Relaxed structures: F-43m CdSe(110) on F-43m CuI(110)

1 cell of CdSe(110) on 1 of CuI(110), with [1-10] along [1-10]; the film is strained by −2.1% and −2.1% in the plane and +2.2% along its normal. The learned potential PET-MAD placed the film on the substrate, for up to three pairs of terminations. DFT then relaxed up to 6 Å on each side of the interface, with the rest of the substrate held and the rest of the film rigid, and the same atoms of each slab alone.

The interface (11 Cd, 9 Cu, 9 I and 11 Se atoms), relaxed in r2SCAN+rVV10:
40
Lattice="4.2321 0 0 0 5.9851 0 0 0 56" pbc="T T F"
I 2.1 1.431 7.258
Cu 4.214 0.667 8.449
Cu 2.138 2.717 9.44
I 0.013 4.346 9.572
Cu 0.006 5.941 11.573
I 2.12 1.448 11.695
Cu 2.116 2.993 13.77
I 0 4.489 13.77
Cu 0 0 15.886
I 2.116 1.496 15.886
Cu 2.116 2.993 18.002
I 0 4.489 18.002
I 2.121 1.483 20.104
Cu 0.005 5.976 20.123
Cu 2.126 2.991 22.207
I 0.01 4.475 22.235
I 2.13 1.431 24.281
Cu 0.015 5.886 24.432
Se 0.021 4.599 26.4
Cd 2.137 3.115 26.669
Cd 0.024 5.946 28.648
Se 2.14 1.518 28.73
Cd 2.144 2.981 30.918
Se 0.027 4.532 30.885
Se 2.145 1.52 33.102
Cd 0.029 5.954 33.103
Cd 2.145 2.961 35.311
Se 0.029 4.513 35.31
Se 2.145 1.52 37.517
Cd 0.029 5.954 37.518
Cd 2.145 2.961 39.726
Se 0.029 4.513 39.725
Se 2.145 1.52 41.933
Cd 0.029 5.954 41.934
Cd 2.149 3.007 44.085
Se 0.032 4.563 44.179
Se 2.149 1.525 46.27
Cd 0.034 5.952 46.471
Cd 2.151 3.435 47.998
Se 0.035 4.683 48.755

The strained slab of F-43m CdSe(110) alone (11 Cd and 11 Se atoms), relaxed in r2SCAN+rVV10:
22
Lattice="4.2321 0 0 0 5.9851 0 0 0 35.84" pbc="T T F"
Se 0.035 4.677 6.684
Cd 2.15 3.432 7.443
Cd 0.033 5.952 8.964
Se 2.148 1.521 9.171
Se 0.035 4.562 11.257
Cd 2.152 3.007 11.355
Se 2.148 1.517 13.504
Cd 0.032 5.95 13.505
Cd 2.148 2.958 15.712
Se 0.032 4.51 15.711
Se 2.148 1.517 17.919
Cd 0.032 5.95 17.92
Cd 2.148 2.958 20.128
Se 0.032 4.51 20.127
Se 2.148 1.517 22.335
Cd 0.032 5.95 22.336
Cd 2.152 3.003 24.486
Se 0.035 4.56 24.581
Se 2.152 1.521 26.672
Cd 0.037 5.949 26.873
Cd 2.154 3.432 28.4
Se 0.038 4.68 29.157
